Relaxed surfaces of Ba2NiMoO6 (Fm-3m)

Miller indices refer to the conventional cell with roughly a = 8.0 Å. A slab's termination, or an adsorbate's site, needn't be the most stable one. Unless it was free, the lattice is the bulk crystal's, which may come from another functional.

A (100) slab (12 Ba, 6 Mo, 6 Ni and 36 O atoms), relaxed in r2SCAN+rVV10+U with the first 20 atoms held:
60
Lattice="5.6829 0 0 0 11.3659 0 0 0 25.9321" pbc="T T F"
O 2.841 2.841 11.918
O 2.841 8.524 11.918
Ba 2.841 0 12.004
Ba 0 2.841 12.004
Ba 2.841 5.683 12.004
Ba 0 8.524 12.004
O 0 0 12.09
O 0 5.683 12.09
Mo 0 0 14.014
O 1.36 1.36 14.014
O 4.323 1.36 14.014
Ni 2.841 2.841 14.014
O 1.36 4.323 14.014
O 4.323 4.323 14.014
Mo 0 5.683 14.014
O 1.36 7.043 14.014
O 4.323 7.043 14.014
Ni 2.841 8.524 14.014
O 1.36 10.006 14.014
O 4.323 10.006 14.014
O 0 0.003 7.865
O 0 5.686 7.865
Ba 2.841 0 8.054
Ba 0 2.84 8.054
O 2.841 2.841 8.052
Ba 2.841 5.683 8.054
Ba 0 8.523 8.054
O 2.841 8.524 8.052
Ni 0 0 9.893
Ni 0 5.683 9.893
O 1.486 1.486 9.973
O 4.197 1.486 9.973
Mo 2.841 2.841 9.983
O 1.486 4.198 9.972
O 4.197 4.198 9.972
O 1.486 7.168 9.973
O 4.197 7.168 9.973
Mo 2.841 8.524 9.983
O 1.486 9.881 9.972
O 4.197 9.881 9.972
O 0 -0.001 15.958
O 0 5.682 15.958
Ba 2.841 0 16.099
Ba 0 2.842 16.099
O 2.841 2.84 16.059
Ba 2.841 5.683 16.099
Ba 0 8.524 16.099
O 2.841 8.523 16.059
Mo 2.841 2.841 17.887
Mo 2.841 8.524 17.887
Ni 0 0.001 17.993
O 1.511 1.509 18.041
O 4.172 1.509 18.041
O 1.511 4.171 18.042
O 4.172 4.171 18.042
Ni 0 5.684 17.993
O 1.511 7.192 18.041
O 4.172 7.192 18.041
O 1.511 9.854 18.042
O 4.172 9.854 18.042

A (100) slab (12 Ba, 6 Mo, 6 Ni and 36 O atoms), relaxed in r2SCAN+rVV10+U:
60
Lattice="5.6829 0 0 0 11.3659 0 0 0 27.8554" pbc="T T F"
O 2.841 2.842 7.987
O 2.841 8.525 7.987
Ba 0 2.841 8.13
Ba 0 8.524 8.13
Mo 2.841 2.841 9.803
Mo 2.841 8.524 9.803
O 1.419 1.492 9.86
O 4.264 1.492 9.86
O 1.419 4.191 9.86
O 4.264 4.191 9.86
O 1.419 7.175 9.86
O 4.264 7.175 9.86
O 1.419 9.874 9.86
O 4.264 9.874 9.86
Ni 0 -0.001 10.064
Ni 0 5.682 10.064
Ba 2.841 0 11.841
O 2.841 2.842 11.784
Ba 2.841 5.683 11.841
O 2.841 8.525 11.784
Ba 0 2.841 11.94
Ba 0 8.524 11.94
O 0 0 12.013
O 0 5.683 12.013
Mo 0 0 13.928
O 1.359 1.355 13.928
O 4.324 1.355 13.928
Ni 2.841 2.841 13.928
O 1.359 4.328 13.928
O 4.324 4.328 13.928
Mo 0 5.683 13.928
O 1.359 7.038 13.928
O 4.324 7.038 13.928
Ni 2.841 8.524 13.928
O 1.359 10.011 13.928
O 4.324 10.011 13.928
O 0 0 15.842
O 0 5.683 15.842
Ba 0 2.842 15.915
Ba 0 8.525 15.915
Ba 2.841 0 16.015
Ba 2.841 5.683 16.015
O 2.841 2.841 16.072
O 2.841 8.524 16.072
Ni 0 0.001 17.791
Ni 0 5.684 17.791
O 1.419 1.492 17.995
O 4.264 1.492 17.995
O 1.419 4.191 17.996
O 4.264 4.191 17.996
O 1.419 7.175 17.995
O 4.264 7.175 17.995
O 1.419 9.874 17.996
O 4.264 9.874 17.996
Mo 2.841 2.842 18.052
Mo 2.841 8.525 18.052
Ba 0 2.842 19.725
Ba 0 8.524 19.725
O 2.841 2.841 19.869
O 2.841 8.524 19.869

A (100) slab (20 Ba, 10 Mo, 10 Ni and 60 O atoms), relaxed in r2SCAN+rVV10+U with the first 40 atoms held:
100
Lattice="5.6829 0 0 0 11.3659 0 0 0 33.969" pbc="T T F"
Mo 0 0 14.014
O 1.36 1.36 14.014
O 4.323 1.36 14.014
Ni 2.841 2.841 14.014
O 1.36 4.323 14.014
O 4.323 4.323 14.014
Mo 0 5.683 14.014
O 1.36 7.043 14.014
O 4.323 7.043 14.014
Ni 2.841 8.524 14.014
O 1.36 10.006 14.014
O 4.323 10.006 14.014
O 0 0 15.937
O 0 5.683 15.937
Ba 2.841 0 16.023
Ba 0 2.841 16.023
Ba 2.841 5.683 16.023
Ba 0 8.524 16.023
O 2.841 2.841 16.109
O 2.841 8.524 16.109
Ni 0 0 18.032
O 1.482 1.482 18.032
O 4.201 1.482 18.032
Mo 2.841 2.841 18.032
O 1.482 4.201 18.032
O 4.201 4.201 18.032
Ni 0 5.683 18.032
O 1.482 7.165 18.032
O 4.201 7.165 18.032
Mo 2.841 8.524 18.032
O 1.482 9.884 18.032
O 4.201 9.884 18.032
Ba 2.841 0 20.041
Ba 0 2.841 20.041
O 2.841 2.841 19.955
Ba 2.841 5.683 20.041
Ba 0 8.524 20.041
O 2.841 8.524 19.955
O 0 0 20.127
O 0 5.683 20.127
O 0 0.002 7.872
O 0 5.685 7.872
Ba 2.841 0 8.062
Ba 0 2.841 8.062
O 2.841 2.841 8.057
Ba 2.841 5.683 8.062
Ba 0 8.524 8.062
O 2.841 8.524 8.057
Ni 0 0 9.899
Ni 0 5.683 9.899
O 1.485 1.486 9.981
O 4.198 1.486 9.981
Mo 2.841 2.842 9.988
O 1.485 4.198 9.981
O 4.198 4.198 9.981
O 1.485 7.168 9.981
O 4.198 7.168 9.981
Mo 2.841 8.525 9.988
O 1.485 9.881 9.981
O 4.198 9.881 9.981
O 2.841 2.842 11.92
O 2.841 8.525 11.92
Ba 2.841 0 12.021
Ba 0 2.842 12.021
Ba 2.841 5.683 12.021
Ba 0 8.524 12.021
O 0 0 12.096
O 0 5.683 12.096
O 1.359 1.359 22.048
O 4.324 1.359 22.048
Ni 2.841 2.842 21.999
O 1.359 4.323 22.048
O 4.324 4.323 22.048
O 1.359 7.042 22.048
O 4.324 7.042 22.048
Ni 2.841 8.524 21.999
O 1.359 10.006 22.048
O 4.324 10.006 22.048
Mo 0 0 22.051
Mo 0 5.683 22.051
O 0 5.682 23.986
O 0 11.365 23.986
Ba 0 2.841 24.125
O 2.841 2.84 24.076
Ba 2.841 5.682 24.125
Ba 0 8.524 24.125
O 2.841 8.523 24.076
Ba 2.841 11.365 24.125
Mo 2.841 2.84 25.904
Mo 2.841 8.523 25.904
Ni 0 -0.001 26.02
Ni 0 5.682 26.02
O 1.511 1.509 26.062
O 4.172 1.509 26.062
O 1.511 4.171 26.063
O 4.172 4.171 26.063
O 1.511 7.192 26.062
O 4.172 7.192 26.062
O 1.511 9.854 26.063
O 4.172 9.854 26.063
